Relaxed structures from a DFT study of interstitial H near the interface of Si3N4 on Si(001)

They can include metastable forms and reference structures, such as a clean host or a free molecule. Learned potentials proposed many of the starting structures, and made any amorphous part.

A periodic cell (H19N72Si163, charge -1), relaxed in r2SCAN:
254
Lattice="11.5491 0 0 0 11.5491 0 0.5542 0.4135 28.1478" pbc="T T T"
N 6.88 3.52 0.03
Si 6.561 8.914 0.022
N 11.422 5.02 0.098
N 6.567 10.606 0.139
H 0.111 5.99 0.269
N 4.036 3.876 0.446
N 4.159 0.184 0.594
Si 9.719 0.442 0.81
Si 9.947 4.536 0.981
Si 9.715 8.46 0.966
Si 2.503 3.433 1.125
Si 5.625 3.778 1.183
Si 2.808 7.713 1.311
Si 2.549 11.498 1.254
Si 5.651 11.375 1.428
Si 5.195 7.796 1.491
Si 9.973 2.356 2.226
Si 2.128 5.647 2.327
Si 9.769 6.377 2.371
Si 5.877 5.79 2.475
Si 9.624 10.189 2.491
Si 5.991 1.903 2.562
Si 2.156 9.612 2.583
Si 2.264 1.798 2.704
Si 5.709 9.622 2.922
Si 8.028 2.153 3.721
Si 0.187 6.048 3.691
Si 0.202 2.136 3.795
Si 7.859 6.044 3.753
Si 0.094 9.874 3.772
Si 3.967 5.764 3.872
Si 4.147 1.922 4.048
Si 7.809 9.836 3.952
Si 3.839 9.722 4.218
Si 0.176 4.105 5.107
Si 7.919 4.076 5.107
Si 0.16 7.914 5.141
Si 0.157 0.214 5.199
Si 7.884 0.261 5.222
Si 7.845 7.873 5.236
Si 4.039 3.922 5.291
Si 3.942 7.687 5.313
Si 3.998 0.114 5.487
Si 9.817 4.056 6.51
Si 9.797 0.175 6.6
Si 2.056 4.027 6.559
Si 6.009 4.028 6.554
Si 2.015 7.839 6.611
Si 5.921 7.831 6.595
Si 9.8 7.851 6.551
Si 2.007 0.196 6.688
Si 6.003 0.181 6.682
Si 9.798 2.15 7.913
Si 9.8 5.944 7.936
Si 9.793 9.762 7.949
Si 5.964 2.145 7.976
Si 2.027 2.15 7.983
Si 2.042 5.927 7.959
Si 5.955 5.927 7.957
Si 2.057 9.761 7.973
Si 5.96 9.75 7.971
Si 3.995 2.155 9.293
Si 7.895 2.151 9.313
Si 11.672 2.151 9.345
Si 7.873 5.947 9.311
Si 11.698 5.93 9.338
Si 3.995 5.955 9.285
Si 7.871 9.738 9.338
Si 11.704 9.743 9.35
Si 4.008 9.773 9.305
Si 4.002 0.186 10.593
Si 7.875 0.184 10.598
Si 11.7 0.176 10.622
Si 3.982 4.07 10.681
Si 7.864 4.066 10.714
Si 11.7 4.06 10.743
Si 3.999 7.846 10.699
Si 7.856 7.818 10.739
Si 11.71 7.817 10.747
Si 5.934 0.227 11.92
Si 2.087 0.209 11.955
Si 5.897 4.088 12.043
Si 9.781 11.675 11.962
Si 2.094 4.082 12.099
Si 9.78 4.073 12.092
Si 2.103 7.834 12.123
Si 5.902 7.831 12.1
Si 9.778 7.786 12.11
Si 5.865 2.13 13.313
Si 9.789 2.06 13.265
Si 2.054 9.862 13.329
Si 5.958 9.875 13.275
Si 2.129 2.105 13.356
Si 9.774 9.765 13.353
Si 2.122 5.935 13.604
Si 5.863 5.916 13.561
Si 9.782 5.92 13.595
Si 7.837 2.024 14.528
Si 11.708 2.029 14.594
Si 4.028 10.031 14.569
Si 7.841 9.747 14.679
Si 11.685 9.79 14.712
Si 4.011 2.202 14.794
Si 7.79 5.848 14.923
Si 11.742 5.933 14.989
Si 4.008 5.933 15.118
Si 7.826 11.729 15.929
Si 4.095 8.232 15.971
Si 11.62 11.735 16.025
Si 4 0.288 16.127
Si 7.854 3.742 16.08
Si 11.701 3.798 16.097
Si 7.748 7.872 16.145
Si 11.809 7.992 16.243
Si 3.984 3.814 16.581
H 9.576 9.798 17.13
Si 9.659 0.69 17.289
Si 9.784 3.165 17.291
Si 9.713 8.312 17.313
Si 2.328 8.693 17.39
Si 6.01 11.71 17.404
Si 1.977 11.798 17.396
Si 5.883 8.536 17.461
Si 6.165 3.213 17.653
Si 1.794 3.322 17.731
N 6.055 10.136 18.184
N 2.093 10.259 18.256
N 6.258 1.554 18.478
N 1.625 1.651 18.475
N 2.733 7.441 18.531
N 5.625 7.376 18.722
H 6.354 6.673 18.804
N 9.8 4.007 18.879
N 6.653 4.332 18.942
N 1.316 4.537 18.933
H 11.548 7.17 18.883
H 6.779 10.094 18.913
N 3.987 5.104 19.4
Si 4.145 6.844 19.394
N 11.111 9.902 19.419
Si 9.909 11.165 19.404
Si 1.318 7.33 19.524
Si 9.806 8.719 19.624
Si 8.222 4.064 19.687
Si 11.324 4.251 19.771
Si 1.222 10.163 19.788
Si 0.79 1.374 20.049
N 8.741 10.082 20.139
N 10.676 0.88 20.202
Si 6.427 1.699 20.246
Si 5.358 4.339 20.17
Si 2.459 4.901 20.261
H 10.06 1.651 20.436
N 1.572 8.733 20.533
N 7.861 2.602 20.612
N 0.525 2.932 20.655
N 5.153 2.75 20.755
N 1.712 6.336 20.805
N 1.596 11.543 20.808
H 4.02 10.269 20.878
N 9.285 7.753 20.99
H 6.115 8.672 21.049
N 8.402 5.022 21.114
N 4.1 7.24 21.144
N 10.947 5.052 21.295
N 6.005 0.575 21.533
N 5.749 5.28 21.521
H 6.556 5.882 21.525
Si 2.525 7.746 21.517
Si 8.344 9.213 21.616
Si 9.591 6.145 21.712
N 6.618 9.222 21.744
N 3.11 4.41 21.804
N 3.997 10.414 21.888
Si 8.375 3.546 22.005
Si 11.279 3.469 22.056
Si 4.912 1.813 22.2
Si 4.272 5.797 22.193
Si 2.668 11.494 22.238
Si 5.706 10.575 22.319
N 3.191 1.598 22.363
N 9.841 2.689 22.366
H 11.583 8.739 22.49
Si 2.546 3.142 22.846
H 11.038 11.527 22.812
N 11.298 7.941 23.048
N 2.391 8.097 23.102
N 0.863 3.047 23.218
N 8.97 9.53 23.238
N 9.257 6.426 23.443
H 6.003 4.324 23.503
N 8.135 3.79 23.722
Si 9.818 8.076 23.845
N 2.117 10.845 23.809
N 10.906 11.494 23.822
N 8.241 0.93 23.882
N 5.444 2.005 23.873
Si 9.175 2.372 23.916
N 4.232 6.009 23.913
Si 1.107 7.426 23.941
N 6.067 10.799 24.026
N 1.393 5.792 24.096
Si 9.238 11.061 24.197
Si 2.687 9.245 24.313
N 3.121 3.555 24.387
H 4.41 7.829 24.382
Si 6.602 0.859 24.478
H 0.648 5.268 24.549
Si 8.421 5.316 24.541
Si 5.662 5.208 24.572
N 4.308 8.801 24.692
Si 0.492 2.746 24.844
Si 2.885 5.253 24.765
Si 0.817 11.535 24.784
N 7 6.186 24.992
N 10.342 2.476 25.084
Si 4.47 2.8 25.137
N 1.407 8.443 25.322
Si 5.577 9.719 25.308
N 1.333 1.476 25.533
N 10.109 8.387 25.559
N 11.985 4.086 25.897
N 5.214 4.173 25.856
N 8.811 10.807 25.865
N 9.172 4.848 26.039
N 6.59 0.987 26.218
N 11.896 10.716 26.159
N 3.936 1.704 26.347
Si 10.359 3.688 26.268
N 6.989 8.789 26.28
Si 11.668 9.037 26.266
Si 8.804 9.186 26.35
N 2.83 5.379 26.494
Si 6.676 6.985 26.512
N 4.77 10.548 26.539
Si 5.048 0.601 27.021
Si 2.317 1.706 26.958
N 5.165 6.684 27.04
H 4.064 9.998 27.011
Si 4.485 5.185 27.088
Si 8.012 11.907 27.051
Si 1.453 4.59 27.153
H 10.345 3.215 27.649
Si 8.612 5.07 27.694
N 7.87 6.575 27.671
Si 12.005 11.066 27.839
N 9.047 1.308 27.907
N 2.059 3.176 27.931
H 8.479 7.309 28.008
N 11.611 9.24 28.035
N 2.039 11.874 28.012
H 7.764 2.965 28.112
H 2.932 8.347 28.052
N 8.854 8.998 28.062

A periodic cell (H19N72Si163, charge -1), relaxed in r2SCAN:
254
Lattice="11.5491 0 0 0 11.5491 0 0.5542 0.4135 28.1478" pbc="T T T"
N 6.847 3.503 0.039
Si 6.596 8.91 0.035
N 11.385 4.986 0.128
N 6.599 10.594 0.158
H 0.075 5.96 0.272
N 4.022 3.894 0.516
N 4.174 0.168 0.599
Si 9.743 0.415 0.799
Si 9.901 4.524 0.998
Si 9.753 8.427 0.951
Si 2.462 3.422 1.179
Si 5.636 3.766 1.236
Si 2.826 7.7 1.329
Si 2.563 11.475 1.256
Si 5.667 11.37 1.429
Si 5.225 7.812 1.544
Si 9.97 2.335 2.221
Si 2.12 5.646 2.352
Si 9.767 6.368 2.382
Si 5.883 5.789 2.513
Si 9.65 10.165 2.474
Si 5.997 1.884 2.589
Si 2.173 9.603 2.594
Si 2.265 1.765 2.727
Si 5.727 9.642 2.945
Si 8.04 2.145 3.729
Si 0.181 6.048 3.706
Si 0.198 2.133 3.799
Si 7.869 6.045 3.775
Si 0.105 9.867 3.774
Si 3.964 5.766 3.892
Si 7.839 9.829 3.951
Si 4.148 1.918 4.065
Si 3.849 9.721 4.232
Si 0.18 4.104 5.111
Si 7.927 4.073 5.112
Si 0.159 0.212 5.2
Si 7.895 0.256 5.224
Si 0.163 7.917 5.151
Si 4.043 3.923 5.301
Si 3.948 7.691 5.33
Si 7.851 7.878 5.25
Si 4.004 0.112 5.501
Si 9.822 4.067 6.513
Si 9.804 0.18 6.605
Si 2.06 4.039 6.561
Si 6.016 4.038 6.556
Si 5.928 7.843 6.608
Si 2.017 7.851 6.62
Si 9.805 7.862 6.562
Si 2.008 0.205 6.69
Si 6.013 0.186 6.685
Si 9.801 2.163 7.908
Si 9.805 5.954 7.94
Si 2.032 2.164 7.978
Si 5.969 2.156 7.971
Si 2.046 5.939 7.963
Si 5.961 5.937 7.962
Si 2.06 9.775 7.98
Si 5.966 9.764 7.981
Si 9.797 9.776 7.957
Si 3.999 2.176 9.286
Si 7.898 2.174 9.306
Si 11.677 2.179 9.331
Si 4 5.975 9.288
Si 7.878 5.965 9.315
Si 11.703 5.95 9.34
Si 4.012 9.795 9.31
Si 7.877 9.76 9.347
Si 11.707 9.767 9.354
Si 4.005 0.215 10.591
Si 7.877 0.217 10.596
Si 11.703 0.215 10.606
Si 3.987 4.089 10.678
Si 7.867 4.084 10.713
Si 11.707 4.079 10.738
Si 7.859 7.839 10.741
Si 11.712 7.841 10.746
Si 4.003 7.869 10.7
Si 9.79 0.179 11.947
Si 2.083 0.255 11.94
Si 5.937 0.266 11.917
Si 5.9 4.114 12.041
Si 2.1 4.11 12.096
Si 9.787 4.097 12.082
Si 9.781 7.816 12.108
Si 2.103 7.866 12.118
Si 5.905 7.861 12.101
Si 9.802 2.1 13.276
Si 5.872 2.165 13.322
Si 9.774 9.82 13.316
Si 2.033 9.909 13.3
Si 5.95 9.915 13.264
Si 2.142 2.14 13.36
Si 5.863 5.943 13.555
Si 9.791 5.939 13.581
Si 2.127 5.966 13.596
Si 7.847 2.071 14.537
Si 4.001 10.097 14.528
Si 11.727 2.072 14.606
Si 7.853 9.819 14.642
Si 11.666 9.835 14.685
Si 4.019 2.245 14.81
Si 7.801 5.876 14.902
Si 11.746 5.958 14.977
Si 4.007 5.991 15.11
Si 4.055 8.307 15.918
Si 7.825 11.779 15.937
Si 11.623 11.766 16.018
Si 3.995 0.319 16.127
Si 7.872 3.784 16.098
Si 11.745 3.837 16.119
Si 7.78 7.93 16.058
Si 11.776 8.028 16.196
Si 3.999 3.871 16.593
H 9.576 9.82 17.131
Si 9.669 0.719 17.291
Si 9.822 3.203 17.293
Si 9.703 8.331 17.297
Si 5.903 8.582 17.323
Si 2.258 8.696 17.343
Si 1.974 0.259 17.4
Si 6.002 11.741 17.416
Si 6.167 3.269 17.671
Si 1.836 3.348 17.779
N 6.069 10.14 18.14
N 2.068 10.26 18.231
H 6.196 6.442 18.252
N 5.612 7.262 18.375
N 2.606 7.388 18.407
N 6.215 1.606 18.492
N 1.632 1.662 18.484
N 9.867 4.053 18.874
N 6.706 4.398 18.943
H 6.765 10.07 18.892
N 1.408 4.533 19.021
H 11.529 7.051 19.075
Si 4.149 7.002 19.229
N 4.06 5.215 19.421
N 11.111 9.89 19.397
Si 9.913 11.151 19.391
Si 1.348 7.304 19.594
Si 9.812 8.71 19.61
Si 8.283 4.097 19.663
Si 11.39 4.265 19.796
Si 1.224 10.137 19.777
Si 0.784 1.36 20.053
N 8.745 10.073 20.12
N 10.67 0.862 20.206
Si 6.455 1.777 20.247
Si 5.445 4.534 20.198
Si 2.6 4.935 20.313
H 10.048 1.649 20.362
N 7.938 2.605 20.553
N 1.549 8.726 20.564
N 0.497 2.905 20.676
N 4.28 7.874 20.668
N 1.595 11.527 20.799
N 5.293 2.925 20.858
N 1.952 6.379 20.867
N 9.301 7.754 20.986
N 8.418 5.027 21.101
H 6.019 8.691 21.1
H 4.026 9.837 21.082
N 10.992 5.072 21.31
H 5.45 6.571 21.314
Si 2.795 7.836 21.414
N 6.015 0.639 21.517
N 5.651 5.583 21.551
Si 8.337 9.207 21.593
Si 9.599 6.147 21.696
N 6.625 9.26 21.721
N 3.073 4.246 21.849
N 4.045 10.426 21.927
Si 8.351 3.565 21.974
Si 11.262 3.463 22.063
Si 4.941 1.858 22.209
Si 2.695 11.462 22.198
N 3.224 1.554 22.35
H 11.607 8.608 22.288
Si 5.737 10.616 22.288
N 9.805 2.747 22.408
Si 4.493 4.967 22.627
H 11.049 11.535 22.815
Si 2.472 3.013 22.872
N 11.347 7.934 23.002
N 2.514 8.088 23.031
N 0.803 2.964 23.249
H 5.306 3.915 23.216
N 8.993 9.523 23.223
N 9.283 6.412 23.429
N 7.987 3.79 23.688
Si 1.192 7.417 23.818
Si 9.866 8.07 23.801
N 2.123 10.842 23.789
N 10.91 11.507 23.825
N 8.234 0.921 23.883
N 5.426 1.928 23.909
Si 9.099 2.397 23.917
N 4.164 5.942 24.023
N 6.114 10.786 24.017
N 1.364 5.772 24.089
H 4.467 7.899 24.221
Si 9.247 11.055 24.181
Si 2.725 9.243 24.256
N 3.066 3.485 24.411
Si 6.61 0.83 24.495
H 0.546 5.317 24.474
Si 8.368 5.317 24.469
N 4.339 8.787 24.701
Si 2.787 5.173 24.808
Si 0.828 11.508 24.769
Si 11.967 2.702 24.876
N 7.013 6.26 24.927
N 10.26 2.488 25.1
Si 4.459 2.752 25.121
Si 5.462 5.613 25.095
N 1.451 8.412 25.243
Si 5.592 9.735 25.279
N 10.145 8.369 25.531
N 1.29 1.453 25.569
N 5.219 4.098 25.857
N 11.941 4.056 25.923
N 8.838 10.803 25.866
N 9.098 4.87 26.012
N 11.94 10.665 26.142
N 6.599 0.966 26.237
Si 11.723 8.985 26.217
Si 10.293 3.716 26.257
N 7.014 8.801 26.296
Si 8.863 9.183 26.342
N 3.923 1.688 26.366
N 2.79 5.304 26.548
Si 6.768 7.042 26.479
N 4.789 10.534 26.534
N 5.193 6.483 26.651
Si 5.049 0.587 27.024
Si 2.303 1.675 26.972
H 4.043 9.997 26.955
Si 4.423 5.026 27.126
Si 8.031 11.895 27.054
Si 1.396 4.53 27.197
H 10.23 3.248 27.641
Si 8.573 5.051 27.687
N 7.793 6.555 27.726
Si 12.025 11.014 27.819
N 9.061 1.295 27.916
N 2.037 3.136 27.976
N 11.644 9.187 28.008
N 2.052 11.835 28.02
H 7.729 2.947 28.118
H 8.419 7.277 28.074
H 2.993 8.311 28.051
N 8.881 8.958 28.054

A periodic cell (H19N72Si163, charge -1), relaxed in r2SCAN:
254
Lattice="11.5491 0 0 0 11.5491 0 0.5542 0.4135 28.1478" pbc="T T T"
N 6.864 3.555 0.033
N 11.441 5.026 0.017
Si 6.599 8.976 0.064
H 0.111 6.006 0.157
N 6.603 10.664 0.162
N 4.031 3.911 0.45
N 4.181 0.301 0.569
Si 9.755 0.465 0.797
Si 9.991 4.544 0.957
Si 9.757 8.481 0.981
Si 2.464 3.464 1.115
Si 5.632 3.817 1.209
Si 2.575 11.55 1.223
Si 2.829 7.744 1.321
Si 5.66 11.449 1.414
Si 5.224 7.861 1.55
Si 9.999 2.373 2.222
Si 2.132 5.678 2.329
Si 9.802 6.384 2.357
Si 5.884 5.827 2.502
Si 9.654 10.219 2.49
Si 6.002 1.945 2.583
Si 2.18 9.662 2.564
Si 2.264 1.826 2.697
Si 5.713 9.707 2.933
Si 8.05 2.18 3.723
Si 0.198 6.069 3.701
Si 0.211 2.157 3.804
Si 7.888 6.055 3.75
Si 0.116 9.901 3.771
Si 3.966 5.787 3.883
Si 7.83 9.865 3.946
Si 4.144 1.951 4.049
Si 3.84 9.752 4.224
Si 0.184 4.125 5.116
Si 7.931 4.096 5.115
Si 0.171 7.94 5.143
Si 0.167 0.234 5.206
Si 7.893 0.285 5.224
Si 7.853 7.895 5.227
Si 4.04 3.945 5.301
Si 3.942 7.713 5.318
Si 3.996 0.143 5.492
Si 9.824 4.077 6.52
Si 9.803 0.193 6.605
Si 2.059 4.047 6.572
Si 6.014 4.045 6.558
Si 5.927 7.848 6.592
Si 2.017 7.859 6.621
Si 9.804 7.874 6.551
Si 2.01 0.216 6.699
Si 6.006 0.2 6.68
Si 9.799 2.166 7.92
Si 9.8 5.966 7.942
Si 2.026 2.168 7.994
Si 5.964 2.16 7.979
Si 2.042 5.946 7.971
Si 5.954 5.944 7.96
Si 2.054 9.78 7.984
Si 5.958 9.767 7.969
Si 9.791 9.781 7.955
Si 3.995 2.166 9.299
Si 7.892 2.162 9.319
Si 11.695 5.946 9.348
Si 3.996 5.969 9.295
Si 7.869 5.96 9.317
Si 4.006 9.785 9.31
Si 7.864 9.751 9.342
Si 11.67 2.166 9.354
Si 11.699 9.759 9.361
Si 3.994 0.196 10.6
Si 7.863 0.195 10.606
Si 11.691 0.193 10.634
Si 3.979 4.079 10.688
Si 7.856 4.077 10.72
Si 7.846 7.831 10.745
Si 3.995 7.861 10.708
Si 11.693 4.071 10.753
Si 11.703 7.832 10.759
Si 5.922 0.236 11.931
Si 2.079 0.219 11.965
Si 9.768 11.684 11.971
Si 2.09 4.087 12.107
Si 5.89 4.092 12.055
Si 9.769 4.077 12.098
Si 2.096 7.845 12.132
Si 5.894 7.843 12.114
Si 9.765 7.793 12.117
Si 5.844 2.134 13.331
Si 9.76 2.066 13.279
Si 2.042 9.872 13.34
Si 5.948 9.888 13.292
Si 2.116 2.112 13.371
Si 9.763 9.772 13.359
Si 2.114 5.94 13.609
Si 5.846 5.922 13.568
Si 9.769 5.921 13.599
Si 7.808 2.026 14.555
Si 11.685 2.02 14.595
Si 4.013 10.042 14.583
Si 7.837 9.767 14.693
Si 11.67 9.78 14.722
Si 3.991 2.206 14.822
Si 7.773 5.847 14.924
Si 11.731 5.922 14.987
Si 3.992 5.937 15.133
Si 4.086 8.238 15.975
Si 7.823 11.739 15.971
Si 11.601 11.726 16.029
Si 7.793 3.75 16.099
Si 11.673 3.786 16.091
Si 7.749 7.876 16.13
Si 3.984 0.289 16.154
Si 11.81 7.97 16.248
Si 3.942 3.814 16.618
H 9.58 9.765 17.148
Si 9.665 0.707 17.33
Si 9.737 3.206 17.284
Si 9.712 8.274 17.308
Si 5.89 8.534 17.448
Si 2.322 8.672 17.405
Si 5.995 11.715 17.439
Si 1.949 11.78 17.41
Si 6.117 3.241 17.716
Si 1.724 3.309 17.761
N 6.05 10.125 18.194
N 2.075 10.236 18.258
N 1.545 1.617 18.476
N 6.228 1.568 18.512
N 2.738 7.431 18.548
H 6.301 6.552 18.639
N 5.641 7.326 18.658
N 9.719 4.132 18.814
N 1.244 4.571 18.902
H 6.778 10.075 18.919
N 6.609 4.349 19.01
H 11.56 7.129 18.962
Si 4.172 6.88 19.416
N 11.115 9.831 19.403
Si 9.905 11.088 19.421
N 4.01 5.153 19.546
Si 1.347 7.277 19.574
Si 9.814 8.655 19.615
Si 8.203 4.096 19.691
Si 11.254 4.276 19.717
Si 1.22 10.127 19.8
Si 0.722 1.329 20.059
N 8.72 10.004 20.104
Si 6.444 1.712 20.276
Si 5.347 4.371 20.305
Si 2.431 4.8 20.25
N 10.639 0.692 20.376
H 10.036 1.491 20.544
N 11.704 2.847 20.494
N 7.887 2.616 20.616
N 1.578 8.707 20.571
N 1.836 6.307 20.845
N 1.612 11.514 20.814
N 5.207 2.767 20.858
N 9.318 7.729 21.011
H 4.007 9.844 21.034
N 8.416 5.037 21.132
N 4.231 7.498 21.101
H 6.132 8.645 21.088
N 2.577 3.543 21.24
N 10.975 5.072 21.273
N 6.035 0.541 21.527
Si 2.588 7.734 21.519
N 5.849 5.34 21.642
H 6.8 5.688 21.607
Si 8.368 9.18 21.614
Si 9.639 6.133 21.713
N 6.651 9.185 21.782
N 4.04 10.313 21.933
Si 11.261 3.443 21.996
Si 8.345 3.568 22.021
H 3.404 5.307 22.093
Si 4.936 1.757 22.224
Si 2.702 11.375 22.229
Si 4.534 6.181 22.262
Si 5.734 10.552 22.31
N 9.8 2.776 22.453
H 11.63 8.747 22.49
N 3.297 1.371 22.557
Si 2.468 2.9 22.709
H 11.033 11.586 22.807
N 2.467 8.04 23.126
N 11.34 7.96 23.061
N 0.795 2.863 23.176
N 8.996 9.524 23.244
N 9.335 6.404 23.448
N 8.007 3.819 23.745
N 5.553 2.044 23.838
Si 9.853 8.076 23.847
N 2.083 10.754 23.801
N 10.914 11.511 23.819
N 8.251 0.926 23.87
Si 1.14 7.382 23.916
Si 9.108 2.411 23.954
N 1.456 5.745 23.982
N 4.399 6.148 24.005
N 6.074 10.811 24.034
N 3.225 3.587 24.118
Si 9.259 11.071 24.186
Si 2.685 9.207 24.339
H 0.739 5.164 24.409
Si 6.631 0.866 24.469
Si 8.451 5.322 24.521
H 4.412 7.853 24.522
Si 2.966 5.226 24.598
Si 11.961 2.676 24.803
N 4.293 8.827 24.816
Si 0.831 11.503 24.757
Si 4.509 2.826 24.981
N 7.15 6.33 24.984
N 10.269 2.459 25.14
Si 5.606 5.675 25.084
N 1.419 8.36 25.337
Si 5.563 9.788 25.332
N 1.33 1.464 25.506
N 10.12 8.39 25.575
N 5.271 4.15 25.759
N 11.986 4.067 25.811
N 8.846 10.842 25.874
N 9.172 4.869 26.056
N 11.939 10.683 26.144
N 6.626 1.029 26.212
N 3.949 1.781 26.263
Si 10.37 3.71 26.268
N 7.014 8.852 26.342
Si 11.697 9.006 26.267
N 2.869 5.295 26.377
Si 8.853 9.233 26.376
Si 6.839 7.085 26.538
N 4.801 10.633 26.573
N 5.281 6.491 26.672
Si 2.335 1.725 26.902
Si 8.043 0.402 27.05
Si 5.065 0.705 26.989
Si 4.463 5.038 27.049
H 4.029 10.133 26.992
Si 1.46 4.577 27.059
H 10.431 3.277 27.666
Si 8.629 5.077 27.713
N 7.88 6.598 27.771
Si 12.042 11.068 27.813
N 9.077 1.353 27.909
N 2.061 3.192 27.898
H 3.007 8.34 28.037
N 11.647 9.241 28.04
N 2.078 11.895 27.974
H 7.733 2.996 28.104
H 8.489 7.319 28.14
N 8.884 9.031 28.09
